Relaxed structures: P63/mmc PdTe(10-10) on Fm-3m TaN(100)

5 cells of PdTe(10-10) on 12 of TaN(100), with [1-21-3] along [01-3]; the film is strained by −0.2% and −2.8% in the plane and +1.8% along its normal. The learned potential PET-MAD placed the film on the substrate, for up to three pairs of terminations. DFT then relaxed up to 6 Å on each side of the interface, with the rest of the substrate held and the rest of the film rigid, and the same atoms of each slab alone.

The slab of Fm-3m TaN(100) alone (72 N and 72 Ta atoms), relaxed in r2SCAN+rVV10:
144
Lattice="3.1032 6.2063 0 -15.5158 6.2063 0 0 0 25.6" pbc="T T F"
N -6.484 3.003 7.037
N -3.381 3.003 7.037
N -0.277 3.003 7.037
N -12.69 6.106 7.037
N -9.587 6.106 7.037
N -6.484 6.106 7.037
N -3.381 6.106 7.037
N -0.277 6.106 7.037
N 2.826 6.106 7.037
N -12.69 9.209 7.037
N -9.587 9.209 7.037
N -6.484 9.209 7.037
Ta -1.831 1.448 7.398
Ta -11.14 4.551 7.398
Ta -8.037 4.551 7.398
Ta -4.934 4.551 7.398
Ta -1.831 4.551 7.398
Ta 1.272 4.551 7.398
Ta -14.243 7.654 7.398
Ta -11.14 7.654 7.398
Ta -8.037 7.654 7.398
Ta -4.934 7.654 7.398
Ta -1.831 7.654 7.398
Ta -11.14 10.757 7.398
Ta -6.444 3.025 9.324
Ta -3.341 3.025 9.324
Ta -0.238 3.025 9.324
Ta -12.65 6.128 9.324
Ta -9.547 6.128 9.324
Ta -6.444 6.128 9.324
Ta -3.341 6.128 9.324
Ta -0.238 6.128 9.324
Ta 2.865 6.128 9.324
Ta -12.65 9.231 9.324
Ta -9.547 9.231 9.324
Ta -6.444 9.231 9.324
N -1.789 1.476 9.575
N -11.098 4.58 9.575
N -7.995 4.58 9.575
N -4.892 4.58 9.575
N -1.789 4.58 9.575
N 1.314 4.58 9.575
N -14.201 7.683 9.575
N -11.098 7.683 9.575
N -7.995 7.683 9.575
N -4.892 7.683 9.575
N -1.789 7.683 9.575
N -11.098 10.786 9.575
N -6.507 3.011 11.579
N -3.404 3.011 11.579
N -0.301 3.011 11.579
N -12.713 6.114 11.579
N -9.61 6.114 11.579
N -6.507 6.114 11.579
N -3.404 6.114 11.579
N -0.301 6.114 11.579
N 2.802 6.114 11.579
N -12.713 9.217 11.579
N -9.61 9.217 11.579
N -6.507 9.217 11.579
Ta -1.844 1.462 11.79
Ta -11.154 4.565 11.79
Ta -8.05 4.565 11.79
Ta -4.947 4.565 11.79
Ta -1.844 4.565 11.79
Ta 1.259 4.565 11.79
Ta -14.257 7.668 11.79
Ta -11.154 7.668 11.79
Ta -8.05 7.668 11.79
Ta -4.947 7.668 11.79
Ta -1.844 7.668 11.79
Ta -11.154 10.771 11.79
Ta -3.01 3.049 13.751
Ta -6.119 3.054 13.752
Ta 0.089 3.058 13.752
Ta -12.324 6.162 13.752
Ta -9.222 6.158 13.752
Ta -6.113 6.153 13.751
Ta -3.015 6.161 13.752
Ta 0.087 6.158 13.752
Ta -12.325 9.261 13.752
Ta -9.216 9.256 13.751
Ta -6.118 9.264 13.752
Ta -12.32 12.359 13.751
N -1.48 1.496 14.082
N -10.793 4.602 14.081
N -7.688 4.602 14.082
N -4.583 4.599 14.082
N -1.483 4.601 14.081
N 1.622 4.602 14.083
N -13.896 7.705 14.081
N -10.791 7.706 14.083
N -7.687 7.702 14.081
N -4.586 7.705 14.081
N -1.482 7.705 14.082
N -10.79 10.806 14.081
N -6.213 3.034 16.036
N -3.107 3.03 16.037
N -0.006 3.032 16.035
N -12.419 6.135 16.035
N -9.316 6.136 16.035
N -6.211 6.134 16.037
N -3.11 6.136 16.035
N -0.006 6.135 16.036
N -12.419 9.239 16.035
N -9.314 9.237 16.036
N -6.213 9.239 16.035
N -12.417 12.339 16.037
Ta -1.561 1.482 16.282
Ta -10.873 4.588 16.284
Ta -7.771 4.587 16.283
Ta -4.664 4.587 16.282
Ta -1.563 4.587 16.283
Ta 1.54 4.586 16.284
Ta -13.976 7.69 16.284
Ta -10.873 7.689 16.284
Ta -7.768 7.689 16.282
Ta -4.666 7.691 16.284
Ta -1.564 7.69 16.283
Ta -10.871 10.792 16.282
Ta -6.156 3.061 18.209
Ta -3.054 3.063 18.209
Ta 0.05 3.064 18.209
Ta -12.361 6.167 18.209
Ta -9.259 6.165 18.209
Ta -6.157 6.165 18.209
Ta -3.053 6.166 18.209
Ta 0.05 6.166 18.209
Ta -12.363 9.27 18.209
Ta -9.261 9.269 18.209
Ta -6.155 9.268 18.209
Ta -12.364 12.374 18.209
N -1.508 1.51 18.618
N -10.819 4.613 18.618
N -7.715 4.612 18.619
N -4.612 4.612 18.617
N -1.51 4.614 18.618
N 1.594 4.614 18.62
N -13.923 7.717 18.618
N -10.819 7.716 18.619
N -7.714 7.715 18.616
N -4.613 7.715 18.619
N -1.509 7.716 18.619
N -10.818 10.819 18.616

The strained slab of P63/mmc PdTe(10-10) alone (40 Pd and 40 Te atoms), relaxed in r2SCAN+rVV10:
80
Lattice="3.1032 6.2063 0 -15.5158 6.2063 0 0 0 26.88" pbc="T T F"
Te -2.301 2.991 6.824
Te -9.128 4.232 6.824
Te 2.664 5.473 6.824
Te -4.163 6.715 6.824
Te -10.99 7.956 6.824
Pd -0.151 1.782 8.01
Pd -6.978 3.023 8.009
Pd -4.451 4.2 8.01
Pd -11.278 5.441 8.01
Pd -2.013 5.506 8.009
Pd -8.84 6.747 8.009
Pd 0.514 6.683 8.01
Pd -6.313 7.924 8.01
Pd -13.14 9.165 8.01
Pd -10.702 10.471 8.009
Te 0.182 4.232 9.054
Te -6.645 5.474 9.054
Te -13.472 6.715 9.054
Te -1.68 7.956 9.054
Te -8.507 9.197 9.054
Te -1.369 1.13 10.462
Te -3.231 4.854 10.462
Te -10.058 6.095 10.462
Te -5.093 8.578 10.462
Te -11.919 9.819 10.462
Pd -3.545 2.363 11.585
Pd -1.053 3.622 11.585
Pd 1.42 4.846 11.584
Pd -7.88 4.863 11.584
Pd -14.707 6.104 11.585
Pd -5.407 6.087 11.585
Pd -12.234 7.328 11.584
Pd -2.915 7.345 11.585
Pd -9.742 8.587 11.585
Pd -7.269 9.81 11.585
Te 1.115 2.372 12.835
Te -5.712 3.614 12.835
Te -0.746 6.096 12.835
Te -7.573 7.337 12.835
Te -9.435 11.061 12.835
Te -2.298 2.992 14.05
Te -9.125 4.233 14.05
Te 2.667 5.474 14.05
Te -4.16 6.715 14.05
Te -10.987 7.957 14.05
Pd -0.136 1.746 15.271
Pd -6.962 2.987 15.271
Pd -4.47 4.235 15.278
Pd -11.297 5.476 15.278
Pd -1.997 5.47 15.271
Pd -8.824 6.711 15.271
Pd 0.495 6.717 15.278
Pd -6.332 7.959 15.278
Pd -13.159 9.2 15.278
Pd -10.686 10.435 15.271
Te 0.176 4.229 16.439
Te -6.651 5.47 16.439
Te -13.478 6.712 16.439
Te -1.686 7.953 16.439
Te -8.513 9.194 16.439
Te -1.377 1.126 17.817
Te -3.239 4.85 17.817
Te -10.065 6.091 17.817
Te -5.1 8.574 17.817
Te -11.927 9.815 17.817
Pd -3.563 2.358 18.878
Pd -1.05 3.614 18.877
Pd 1.402 4.841 18.878
Pd -7.877 4.856 18.877
Pd -14.704 6.097 18.877
Pd -5.425 6.082 18.878
Pd -12.252 7.324 18.878
Pd -2.912 7.338 18.877
Pd -9.739 8.579 18.877
Pd -7.287 9.806 18.878
Te 1.107 2.366 20.114
Te -5.72 3.607 20.114
Te -0.755 6.09 20.114
Te -7.582 7.331 20.114
Te -9.444 11.055 20.114
